Relaxed structures from a DFT study of interstitial H in amorphous In-Ga-Zn oxide (In:Ga:Zn = 5:1:3)

They can include metastable forms and reference structures, such as a clean host or a free molecule. Learned potentials proposed many of the starting structures, and made any amorphous part.

A periodic cell (Ga8HIn40O96Zn24, charge +1), relaxed in r2SCAN:
169
Lattice="12.9704 0 0 0 12.9704 0 0 0 12.9704" pbc="T T T"
O 10.793 7.041 0.043
O 5.779 4.324 0.062
O 0.314 4.5 0.21
O 10.384 2.777 0.251
Zn 12.155 11.181 0.43
In 11.166 4.931 0.531
O 10.454 10.075 0.492
Zn 4.095 4.379 0.919
O 2.954 6.02 0.983
O 10.996 12.775 0.969
O 2.309 0.663 1.122
O 7.561 1.798 1.085
In 1.151 2.698 1.1
In 7.501 4.302 1.15
In 4.098 7.803 1.137
O 5.902 8.966 1.064
Zn 4.342 0.727 1.154
In 2.819 11.142 1.263
O 2.597 9.121 1.499
O 4.771 11.805 1.493
Zn 7.495 7.853 1.57
Zn 9.414 2.223 1.804
O 0.676 11.232 1.754
In 6.514 10.711 2.006
In 0.571 9.001 2.105
Ga 10.158 9.789 2.22
O 7.36 6.122 2.275
O 10.518 5.331 2.502
O 12.908 1.752 2.637
O 8.386 9.307 2.62
O 4.448 4.421 2.823
O 0.665 7.009 2.794
In 11.428 0.19 2.881
O 4.928 1.379 2.925
O 8.143 3.455 2.906
O 1.832 3.776 2.878
In 1.411 0.143 3.038
Zn 6.96 1.636 2.997
O 11.514 8.819 3.042
O 7.038 12.479 2.989
In 2.403 5.834 3.074
O 4.342 7.163 3.166
Zn 5.744 5.746 3.354
O 10.348 11.252 3.381
O 9.792 1.296 3.462
O 2.959 11.786 3.464
In 11.778 6.522 3.716
In 3.611 2.779 3.789
In 4.922 12.412 3.888
In 8.873 5.096 4.032
O 5.572 10.345 4.013
In 8.675 12.419 4.197
O 0.876 9.675 4.302
O 12.791 12.409 4.282
In 0.443 2.949 4.444
O 2.091 1.509 4.495
O 12.28 4.665 4.705
In 4.801 8.481 4.694
In 8.644 8.821 4.705
In 11.914 10.407 4.731
O 9.717 6.9 4.845
O 6.794 5.162 4.856
O 7.383 1.39 5.012
Zn 2.267 10.935 5.02
O 6.815 8.027 5.091
O 2.281 6.286 5.154
O 8.074 10.773 5.455
In 9.939 1.924 5.6
In 1.406 8.117 5.553
O 4.531 3.044 5.652
O 12.49 7.187 5.714
O 3.303 9.444 5.742
O 10.077 12.802 5.686
O 8.924 3.721 5.818
In 6.65 3.282 5.865
O 10.327 9.444 5.879
O 12.07 1.999 5.96
Zn 6.225 10.716 5.991
O 5.194 12.472 6.016
O 1.536 3.652 6.214
In 0.026 0.166 6.306
In 0.133 5.23 6.55
In 6.676 6.524 6.507
Zn 10.748 7.596 6.505
O 1.95 12.156 6.517
O 4.664 7.28 6.638
Zn 6.844 0.439 6.699
O 12.349 11.15 6.713
Ga 3.128 3.033 6.849
Zn 3.196 6.031 6.84
In 9.674 11.208 6.936
Zn 3.73 12.674 7.418
O 1.573 8.836 7.547
O 6.757 4.74 7.582
O 6.863 2.107 7.744
O 9.81 1.817 7.817
O 5.804 10.023 7.761
O 3.018 1.558 7.916
Zn 8.538 3.373 7.88
In 3.791 9.155 7.872
O 7.931 12.217 7.872
O 3.557 4.489 7.99
O 1.374 6.189 8.03
O 7.909 7.407 8.039
In 1.056 10.847 7.98
O 11.877 4.482 8.102
O 0.163 0.822 8.442
In 11.734 2.446 8.416
O 10.998 7.576 8.368
O 10.519 11.818 8.672
Zn 5.244 4.577 8.807
Zn 6.55 8.49 8.764
O 3.038 11.007 8.765
O 4.994 12.81 9.049
Ga 1.689 1.579 9.18
In 0.588 7.882 9.159
O 9.232 4.399 9.331
Zn 1.997 4.811 9.27
Zn 7.883 5.834 9.303
In 6.614 11.395 9.323
In 9.26 0.377 9.376
Zn 5.974 1.506 9.353
O 4.767 8.024 9.396
Zn 9.494 8.423 9.396
In 11.024 5.771 9.559
O 1.008 3.211 9.738
O 0.239 10.06 9.736
O 6.224 5.454 10.235
O 7.745 9.61 10.15
O 7.347 0.269 10.341
O 4.918 2.949 10.315
In 11.54 11.157 10.285
O 10.662 1.803 10.372
O 9.254 6.795 10.441
O 2.207 8.389 10.471
In 3.776 11.911 10.558
O 2.586 0.887 10.705
O 12.469 7.023 10.672
Ga 3.632 7.271 10.667
O 2.822 5.618 10.822
O 10.576 9.326 10.887
O 5.491 10.807 11.124
In 9.51 3.456 11.244
O 7.558 2.769 11.336
Ga 6.191 3.997 11.301
O 11.326 4.526 11.284
O 9.849 12.233 11.268
Zn 12.938 3.461 11.376
Ga 3.744 2.154 11.542
Zn 1.399 9.803 11.491
O 12.638 12.171 11.732
In 6.184 8.93 11.761
Ga 11.755 8.196 11.936
In 9.026 10.412 11.989
O 4.702 7.57 12.124
O 2.459 11.35 12.097
Zn 1.342 0.136 12.225
In 11.239 0.877 12.23
Ga 9.122 6.842 12.241
O 4.941 0.947 12.31
In 7.089 0.859 12.317
H 6.533 11.331 12.338
O 0.215 1.8 12.379
Zn 1.884 5.371 12.461
O 8.85 5.073 12.723
O 8.062 8.3 12.655
O 2.92 3.23 12.794
O 0.057 9.191 12.832
O 7.331 11.483 12.93

A periodic cell (Ga8HIn40O96Zn24, charge +1), relaxed in HSE06:
169
Lattice="12.9704 0 0 0 12.9704 0 0 0 12.9704" pbc="T T T"
O 10.808 7.029 0.025
O 5.799 4.317 0.067
O 10.392 2.777 0.237
O 0.314 4.494 0.211
Zn 12.158 11.186 0.431
In 11.169 4.925 0.526
O 10.443 10.102 0.507
Zn 4.11 4.373 0.928
O 2.978 6.027 0.995
O 11.039 12.799 0.974
O 2.297 0.663 1.132
O 7.572 1.739 1.097
In 1.152 2.698 1.098
In 7.511 4.353 1.149
In 4.1 7.814 1.139
O 5.908 8.968 1.083
Zn 4.328 0.707 1.167
In 2.803 11.133 1.269
O 2.591 9.117 1.496
O 4.749 11.784 1.496
Zn 7.517 7.875 1.588
Zn 9.401 2.216 1.786
O 0.685 11.21 1.755
In 6.488 10.712 2.021
In 0.569 8.998 2.109
Ga 10.168 9.806 2.232
O 7.355 6.14 2.274
O 10.545 5.329 2.499
O 12.925 1.762 2.64
O 8.406 9.317 2.643
O 4.459 4.411 2.83
O 0.664 7.01 2.793
In 11.439 0.215 2.883
O 4.91 1.359 2.94
O 8.161 3.477 2.866
O 1.846 3.783 2.87
In 1.421 0.157 3.045
Zn 6.946 1.621 2.988
O 11.53 8.844 3.04
O 7.025 12.453 3.012
In 2.403 5.838 3.069
O 4.354 7.172 3.158
Zn 5.748 5.745 3.361
O 10.361 11.273 3.384
O 9.792 1.289 3.458
O 2.954 11.797 3.473
In 11.794 6.504 3.72
In 3.619 2.782 3.791
In 4.914 12.404 3.904
In 8.887 5.085 4.03
O 5.552 10.336 4.021
In 8.681 12.41 4.178
O 0.864 9.665 4.328
O 12.798 12.421 4.269
In 0.457 2.961 4.436
O 2.093 1.526 4.49
O 12.298 4.663 4.714
In 4.807 8.465 4.699
In 8.65 8.82 4.71
In 11.918 10.43 4.73
O 9.72 6.899 4.82
O 6.821 5.161 4.854
O 7.344 1.417 4.994
Zn 2.269 10.917 5.017
O 2.297 6.311 5.13
O 6.827 8.042 5.11
O 8.078 10.774 5.451
In 9.959 1.921 5.591
O 4.528 3.059 5.648
In 1.393 8.105 5.559
O 12.494 7.161 5.718
O 3.306 9.425 5.742
O 10.027 12.814 5.689
O 8.941 3.701 5.801
O 12.077 1.981 5.917
In 6.649 3.287 5.858
O 10.332 9.463 5.867
Zn 6.231 10.71 5.997
O 5.196 12.466 6.015
O 1.546 3.67 6.203
In 0.06 0.184 6.295
In 6.68 6.523 6.502
Zn 10.753 7.605 6.485
O 1.949 12.148 6.518
In 0.125 5.211 6.567
O 4.679 7.258 6.594
Zn 6.849 0.448 6.686
O 12.352 11.191 6.703
Ga 3.129 3.041 6.846
Zn 3.203 6.024 6.817
In 9.655 11.22 6.924
Zn 3.729 12.68 7.417
O 1.564 8.835 7.542
O 6.761 4.732 7.558
O 6.857 2.108 7.739
O 9.814 1.796 7.818
O 5.79 10.027 7.773
O 3.009 1.566 7.907
Zn 8.54 3.359 7.87
In 3.783 9.17 7.85
O 7.912 12.211 7.882
O 3.567 4.493 7.984
O 1.37 6.19 8.024
In 1.042 10.836 7.962
O 11.89 4.454 8.12
O 7.852 7.395 8.059
O 10.916 7.536 8.348
O 0.167 0.872 8.427
In 11.707 2.433 8.433
O 10.475 11.767 8.682
Zn 5.261 4.569 8.796
Zn 6.506 8.488 8.79
O 3.017 10.998 8.757
O 4.983 12.798 9.061
Ga 1.697 1.602 9.184
In 0.639 7.878 9.175
Zn 5.972 1.491 9.348
O 9.235 4.382 9.328
Zn 2.028 4.829 9.277
Zn 7.885 5.82 9.301
O 4.703 7.985 9.332
In 6.602 11.394 9.331
In 9.257 0.354 9.38
Zn 9.469 8.402 9.407
In 11.015 5.766 9.547
O 0.225 10.065 9.714
O 1.061 3.228 9.775
O 6.23 5.428 10.234
O 7.709 9.604 10.178
O 4.928 2.933 10.329
In 11.528 11.142 10.282
O 7.352 0.266 10.354
O 10.652 1.79 10.373
O 9.248 6.775 10.449
O 2.197 8.411 10.499
In 3.756 11.886 10.542
O 12.451 7.042 10.628
O 2.595 0.884 10.701
Ga 3.629 7.303 10.675
O 2.808 5.662 10.836
O 10.561 9.326 10.895
O 5.473 10.811 11.116
In 9.521 3.457 11.244
Ga 6.196 3.984 11.306
O 11.328 4.528 11.273
O 9.855 12.226 11.268
O 7.576 2.776 11.357
Zn 12.943 3.462 11.379
Zn 1.372 9.826 11.499
Ga 3.746 2.145 11.551
O 12.631 12.163 11.715
In 6.206 8.975 11.815
Ga 11.754 8.19 11.919
In 9.036 10.421 12.001
O 4.702 7.638 12.118
O 2.46 11.357 12.1
Zn 1.339 0.137 12.217
In 11.248 0.874 12.224
Ga 9.131 6.842 12.242
In 7.081 0.884 12.312
O 4.954 0.975 12.342
H 6.538 11.334 12.336
O 0.213 1.797 12.384
Zn 1.896 5.376 12.485
O 8.867 5.076 12.731
O 8.072 8.292 12.669
O 2.927 3.225 12.804
O 0.04 9.184 12.829
O 7.328 11.441 12.934

A periodic cell (Ga8HIn40O96Zn24, net moment 1 μB), relaxed in r2SCAN:
169
Lattice="12.9704 0 0 0 12.9704 0 0 0 12.9704" pbc="T T T"
O 10.778 7.057 0.051
O 0.305 4.524 0.238
O 10.371 2.802 0.256
In 11.131 4.947 0.546
O 10.508 10.118 0.518
Zn 12.164 11.238 0.451
Zn 4.103 4.339 0.917
O 2.96 5.98 1.021
O 11.03 12.839 0.993
O 2.304 0.692 1.119
Zn 4.344 0.68 1.142
O 7.551 1.584 1.072
In 1.175 2.721 1.092
In 7.413 4.381 1.163
In 4.072 7.773 1.158
O 5.877 8.907 1.263
In 2.82 11.11 1.275
O 4.774 11.757 1.476
Zn 7.545 7.867 1.632
O 2.591 9.1 1.614
Zn 9.332 2.186 1.747
O 0.69 11.253 1.754
In 6.576 10.738 2
In 0.529 9.04 2.106
Ga 10.155 9.855 2.236
O 7.373 6.147 2.343
O 10.476 5.353 2.517
O 12.941 1.815 2.643
O 4.805 4.186 2.691
O 0.561 7.033 2.743
O 8.408 9.345 2.655
O 8.096 3.437 2.835
In 11.431 0.274 2.905
O 4.904 1.304 2.922
O 1.943 3.828 2.873
In 1.431 0.177 3.039
Zn 6.912 1.639 2.971
O 7.02 12.475 3.047
In 2.271 5.909 3.082
O 11.488 8.869 3.073
O 4.26 7.066 3.195
Zn 5.71 5.728 3.391
O 10.348 11.319 3.392
O 9.773 1.341 3.466
O 2.95 11.788 3.459
In 11.71 6.563 3.74
In 3.683 2.796 3.758
In 4.92 12.374 3.907
In 8.822 5.111 4.003
O 5.569 10.33 4.035
In 8.672 12.469 4.225
O 0.843 9.704 4.309
O 12.799 12.458 4.275
In 0.489 2.987 4.448
O 2.13 1.557 4.472
O 12.341 4.715 4.67
In 4.779 8.471 4.654
In 8.638 8.852 4.732
In 11.89 10.458 4.736
O 6.789 5.191 4.877
O 9.703 6.92 4.856
O 7.351 1.431 5.006
Zn 2.242 10.956 5.019
O 6.811 8.044 5.066
O 2.167 6.287 5.174
O 8.073 10.807 5.472
In 9.935 1.973 5.604
O 4.521 3.1 5.65
In 1.366 8.154 5.569
O 12.45 7.22 5.73
O 3.273 9.448 5.721
O 10.089 12.849 5.703
O 8.919 3.763 5.795
O 12.064 2.051 5.923
In 6.643 3.317 5.874
O 10.32 9.483 5.9
Zn 6.223 10.669 6.006
O 5.188 12.447 6.03
O 1.518 3.667 6.248
In 12.96 0.219 6.308
In 0.136 5.269 6.547
In 6.647 6.58 6.532
O 4.628 7.245 6.483
Zn 10.72 7.631 6.531
O 1.913 12.204 6.489
Zn 6.814 0.47 6.684
O 12.313 11.205 6.714
Zn 3.167 6.064 6.849
Ga 3.127 3.069 6.855
In 9.672 11.251 6.959
Zn 3.708 12.701 7.404
O 1.521 8.883 7.539
O 6.747 4.761 7.575
O 9.793 1.881 7.819
O 6.858 2.128 7.751
In 3.761 9.182 7.843
O 5.81 9.927 7.769
O 7.937 12.28 7.837
O 2.998 1.587 7.907
Zn 8.504 3.427 7.896
O 3.547 4.521 8.006
O 1.368 6.23 8.041
In 1.026 10.896 7.965
O 11.859 4.543 8.103
O 7.793 7.458 8.086
O 0.142 0.896 8.434
In 11.706 2.51 8.445
O 10.95 7.637 8.393
O 3.012 11.049 8.701
O 10.525 11.898 8.687
Zn 5.236 4.642 8.815
Zn 6.457 8.495 9.038
O 4.988 12.834 9.005
Ga 1.675 1.636 9.175
O 4.601 7.763 9.164
In 0.574 7.929 9.167
In 6.623 11.393 9.248
Zn 2.015 4.879 9.308
Zn 7.882 5.903 9.327
In 9.238 0.428 9.388
Zn 5.984 1.499 9.364
O 9.216 4.442 9.352
Zn 9.464 8.528 9.412
In 11.001 5.824 9.581
O 0.22 10.122 9.728
O 1.016 3.271 9.756
O 7.959 9.785 10.021
O 6.261 5.389 10.25
O 7.327 0.212 10.33
O 4.91 2.922 10.312
In 11.525 11.209 10.3
O 10.667 1.852 10.365
O 2.193 8.483 10.436
O 9.259 6.867 10.454
In 3.762 11.927 10.512
H 6.578 7.766 10.557
O 2.561 0.897 10.685
O 12.468 7.054 10.679
Ga 3.617 7.374 10.684
O 5.33 10.592 10.747
O 2.799 5.713 10.869
O 10.617 9.376 10.936
In 9.476 3.475 11.264
Ga 6.238 3.901 11.28
O 11.305 4.555 11.299
O 9.853 12.318 11.307
O 7.577 2.659 11.357
Zn 12.922 3.501 11.384
Ga 3.752 2.123 11.539
Zn 1.377 9.862 11.486
O 12.648 12.2 11.746
Ga 11.756 8.22 11.963
In 9.052 10.461 12.018
O 4.622 7.859 12.131
In 6.183 9.302 12.087
O 2.475 11.374 12.105
Zn 1.351 0.16 12.232
In 11.237 0.921 12.233
O 4.913 0.86 12.279
Ga 9.089 6.884 12.253
In 7.072 0.554 12.356
O 0.216 1.833 12.374
Zn 1.867 5.397 12.48
O 8.813 5.106 12.735
O 8.067 8.343 12.725
O 2.925 3.221 12.774
O 0.088 9.188 12.848
O 7.296 11.213 12.932
O 5.769 4.365 12.962

A periodic cell (Ga8HIn40O96Zn24, net moment 1 μB), relaxed in HSE06:
169
Lattice="12.9704 0 0 0 12.9704 0 0 0 12.9704" pbc="T T T"
O 10.784 7.035 0.021
O 0.327 4.538 0.218
O 10.399 2.82 0.251
Zn 12.18 11.255 0.465
In 11.159 4.95 0.554
O 10.523 10.133 0.556
Zn 4.13 4.347 0.936
O 3.011 6.007 1.003
O 11.084 12.868 1.002
Zn 4.33 0.72 1.143
O 2.301 0.759 1.125
O 7.572 1.591 1.062
In 1.185 2.748 1.085
In 4.13 7.782 1.09
In 7.426 4.457 1.219
O 5.88 8.957 1.202
In 2.838 11.109 1.27
O 4.768 11.796 1.441
O 2.613 9.086 1.492
Zn 7.544 7.911 1.633
Zn 9.337 2.209 1.74
O 0.73 11.234 1.74
In 6.543 10.764 1.998
In 0.553 9.045 2.09
Ga 10.169 9.855 2.268
O 7.38 6.197 2.382
O 10.501 5.367 2.514
O 12.965 1.851 2.641
O 4.874 4.186 2.687
O 0.57 7.051 2.725
O 8.415 9.367 2.672
O 8.123 3.472 2.842
In 11.456 0.311 2.912
O 4.904 1.325 2.932
O 1.986 3.873 2.852
In 1.46 0.223 3.04
Zn 6.918 1.65 2.964
O 7.019 12.483 3.049
In 2.289 5.956 3.056
O 11.513 8.875 3.076
O 4.287 7.103 3.159
Zn 5.721 5.752 3.422
O 10.377 11.34 3.39
O 2.958 11.818 3.443
O 9.78 1.341 3.459
In 11.724 6.582 3.735
In 3.707 2.835 3.753
In 4.92 12.409 3.906
In 8.846 5.12 4.033
O 5.542 10.352 4.006
In 8.688 12.455 4.189
O 0.84 9.704 4.313
O 12.828 12.476 4.25
In 0.496 3.029 4.428
O 2.146 1.612 4.462
In 4.768 8.488 4.638
O 12.343 4.74 4.673
In 8.619 8.847 4.737
In 11.9 10.481 4.733
O 9.699 6.931 4.837
O 6.799 5.195 4.926
O 7.332 1.462 5.006
Zn 2.242 10.964 4.994
O 2.196 6.339 5.135
O 6.787 8.061 5.087
O 8.068 10.815 5.452
In 9.952 1.966 5.591
In 1.356 8.162 5.576
O 4.52 3.152 5.651
O 12.451 7.222 5.743
O 3.268 9.456 5.701
O 10.042 12.856 5.699
O 12.071 2.038 5.849
O 8.92 3.742 5.825
In 6.649 3.317 5.881
O 10.314 9.51 5.875
Zn 6.214 10.712 5.97
O 5.184 12.488 6.01
O 1.504 3.713 6.226
In 0.025 0.245 6.285
In 6.586 6.583 6.537
O 4.6 7.274 6.497
Zn 10.716 7.663 6.521
O 1.915 12.211 6.477
In 0.096 5.272 6.564
Zn 6.831 0.479 6.676
O 12.321 11.25 6.701
Ga 3.098 3.081 6.821
Zn 3.146 6.061 6.826
In 9.64 11.261 6.937
Zn 3.707 12.721 7.388
O 1.544 8.884 7.548
O 6.719 4.801 7.68
O 5.77 10.012 7.73
O 9.817 1.819 7.826
O 6.843 2.155 7.757
In 3.776 9.195 7.805
O 2.984 1.611 7.886
Zn 8.542 3.354 7.897
In 1.018 10.89 7.939
O 7.904 12.266 7.863
O 3.525 4.521 7.992
O 1.348 6.244 8.038
O 11.85 4.523 8.121
O 7.75 7.442 8.062
O 0.142 0.942 8.415
O 10.803 7.6 8.383
In 11.682 2.503 8.482
O 2.994 11.048 8.676
O 10.447 11.788 8.716
Zn 5.219 4.421 8.799
Zn 6.454 8.542 8.922
O 4.968 12.846 9.022
Ga 1.675 1.666 9.164
Zn 7.926 5.867 9.202
In 0.668 7.942 9.211
O 4.64 7.851 9.197
Zn 2.023 4.904 9.302
In 6.579 11.385 9.272
In 9.246 0.38 9.411
Zn 6.045 1.447 9.387
O 9.204 4.403 9.352
Zn 9.395 8.502 9.465
In 10.991 5.838 9.568
O 0.223 10.122 9.712
O 1.054 3.294 9.78
O 7.744 9.643 10.131
O 4.956 2.967 10.29
In 11.523 11.179 10.303
O 7.339 0.17 10.364
O 10.662 1.836 10.377
O 6.276 5.41 10.374
O 9.197 6.816 10.46
O 2.211 8.528 10.528
In 3.705 11.912 10.47
O 12.446 7.096 10.628
O 2.58 0.928 10.67
Ga 3.64 7.439 10.685
O 2.828 5.771 10.841
O 5.286 10.648 10.806
H 5.893 6.088 10.954
O 10.566 9.375 10.951
O 7.626 2.623 11.287
In 9.507 3.477 11.28
O 11.306 4.576 11.284
O 9.87 12.301 11.321
Zn 12.927 3.515 11.386
Ga 6.273 3.781 11.37
Ga 3.745 2.152 11.523
Zn 1.337 9.92 11.522
O 12.647 12.191 11.729
Ga 11.745 8.218 11.95
In 6.255 9.336 12.03
O 4.854 7.699 12.051
In 9.084 10.478 12.088
O 2.466 11.422 12.106
Zn 1.35 0.183 12.231
In 11.257 0.919 12.233
O 4.972 1.016 12.318
Ga 9.089 6.862 12.257
In 7.08 0.496 12.396
O 0.22 1.844 12.375
Zn 1.926 5.389 12.471
O 2.942 3.278 12.745
O 8.792 5.091 12.74
O 8.076 8.323 12.727
O 0.059 9.187 12.842
O 5.81 4.426 12.967
O 7.327 11.242 12.95

A periodic cell (Ga8HIn40O96Zn24, charge -1), relaxed in r2SCAN:
169
Lattice="12.9704 0 0 0 12.9704 0 0 0 12.9704" pbc="T T T"
O 7.428 11.422 0.045
O 10.812 7.056 0.07
O 10.371 2.805 0.261
O 0.286 4.51 0.269
O 10.516 10.148 0.523
Zn 12.166 11.254 0.467
In 11.122 4.944 0.557
Zn 4.104 4.355 0.901
O 2.931 5.969 1.041
O 11.048 12.864 1.008
O 2.306 0.688 1.13
Zn 4.346 0.679 1.143
O 7.508 1.69 1.067
In 1.186 2.717 1.103
In 7.409 4.334 1.138
In 4.05 7.774 1.149
O 5.878 8.9 1.133
In 2.82 11.099 1.285
O 4.763 11.759 1.502
Zn 7.535 7.868 1.624
O 2.6 9.101 1.682
Zn 9.332 2.191 1.757
O 0.693 11.257 1.768
In 6.583 10.74 1.897
In 0.529 9.044 2.124
Ga 10.146 9.866 2.231
O 7.361 6.133 2.296
O 10.484 5.363 2.527
O 12.944 1.815 2.649
O 8.401 9.35 2.645
O 4.816 4.159 2.669
O 8.126 3.449 2.834
O 0.565 7.039 2.768
In 11.422 0.28 2.924
O 4.899 1.284 2.93
O 1.948 3.829 2.891
In 1.432 0.164 3.045
Zn 6.908 1.627 2.969
O 7.017 12.454 3.028
In 2.274 5.912 3.112
O 11.481 8.877 3.079
O 4.259 7.056 3.179
Zn 5.715 5.717 3.358
O 10.338 11.318 3.406
O 9.756 1.332 3.472
O 2.947 11.775 3.481
In 3.686 2.784 3.754
In 11.707 6.575 3.753
In 4.938 12.331 3.89
In 8.834 5.106 3.988
O 5.571 10.292 4.028
In 8.647 12.449 4.234
O 0.845 9.706 4.325
O 12.796 12.457 4.276
In 0.489 2.987 4.449
O 2.123 1.55 4.477
O 12.356 4.723 4.665
In 4.798 8.438 4.668
In 8.64 8.868 4.727
In 11.886 10.459 4.744
O 6.803 5.13 4.821
O 9.706 6.92 4.871
O 7.329 1.403 4.997
O 6.847 7.985 4.983
Zn 2.269 10.93 5.045
O 2.15 6.275 5.213
O 8.048 10.795 5.499
In 9.931 1.964 5.617
O 4.51 3.092 5.649
In 1.361 8.152 5.585
O 12.437 7.232 5.739
O 10.057 12.847 5.708
O 8.925 3.755 5.789
O 3.285 9.407 5.767
O 12.059 2.047 5.908
In 6.642 3.279 5.859
O 10.314 9.494 5.915
Zn 6.196 10.643 6.041
O 5.181 12.419 6.032
In 0.013 0.233 6.293
O 1.49 3.632 6.277
O 4.706 7.117 6.366
In 0.156 5.281 6.537
In 6.716 6.515 6.453
O 1.928 12.197 6.498
Zn 10.711 7.644 6.551
Zn 6.806 0.437 6.697
O 12.299 11.233 6.702
Ga 3.121 3.07 6.856
Zn 3.198 6.118 6.917
In 9.674 11.26 6.992
Zn 3.727 12.694 7.437
O 6.757 4.712 7.535
O 1.444 8.95 7.529
O 6.86 2.1 7.745
O 9.803 1.913 7.832
O 5.753 9.897 7.81
O 7.942 12.273 7.846
O 3.019 1.583 7.915
Zn 8.499 3.454 7.894
In 3.66 9.248 7.92
O 3.522 4.509 8.022
O 1.361 6.267 8.03
O 7.781 7.426 8.029
In 0.985 10.964 7.996
O 11.864 4.568 8.099
O 0.162 0.879 8.418
O 10.998 7.687 8.417
In 11.732 2.525 8.457
O 10.584 11.983 8.671
Zn 5.241 4.628 8.766
O 2.972 11.098 8.77
Zn 6.29 8.292 8.916
O 4.383 7.62 9.024
O 5.027 12.787 9.018
In 0.478 7.972 9.13
Ga 1.688 1.618 9.175
Zn 1.947 4.868 9.278
In 6.692 11.329 9.295
In 9.247 0.452 9.397
Zn 6.006 1.467 9.37
O 9.217 4.478 9.353
Zn 7.889 5.952 9.353
Zn 9.503 8.612 9.47
In 11.004 5.842 9.587
O 0.961 3.242 9.723
O 0.189 10.162 9.733
O 8.225 10.016 10.034
O 6.26 5.362 10.2
O 7.347 0.233 10.337
O 4.918 2.893 10.312
In 11.501 11.242 10.321
O 10.703 1.893 10.365
O 2.136 8.521 10.372
O 9.281 6.909 10.456
H 6.652 7.911 10.485
Ga 3.488 7.329 10.623
In 3.838 11.932 10.576
O 2.57 0.895 10.69
O 12.486 7.044 10.694
O 5.41 10.604 10.843
O 2.675 5.683 10.866
O 10.693 9.387 10.988
In 9.485 3.494 11.258
Ga 6.237 3.898 11.254
O 11.312 4.571 11.305
O 9.893 12.386 11.322
O 7.593 2.68 11.369
Zn 12.916 3.498 11.389
Ga 3.766 2.112 11.546
Zn 1.365 9.89 11.468
O 12.671 12.199 11.766
In 6.174 8.995 11.897
Ga 11.797 8.219 11.986
In 9.042 10.51 12.016
O 4.454 7.789 12.1
O 2.493 11.37 12.12
Zn 1.367 0.16 12.236
In 11.252 0.938 12.24
O 4.912 0.82 12.272
Ga 9.125 6.905 12.263
In 7.102 0.544 12.382
O 0.233 1.839 12.377
Zn 1.815 5.425 12.514
O 8.829 5.122 12.736
O 8.126 8.37 12.748
O 2.938 3.198 12.788
O 5.764 4.399 12.929
O 0.134 9.173 12.876
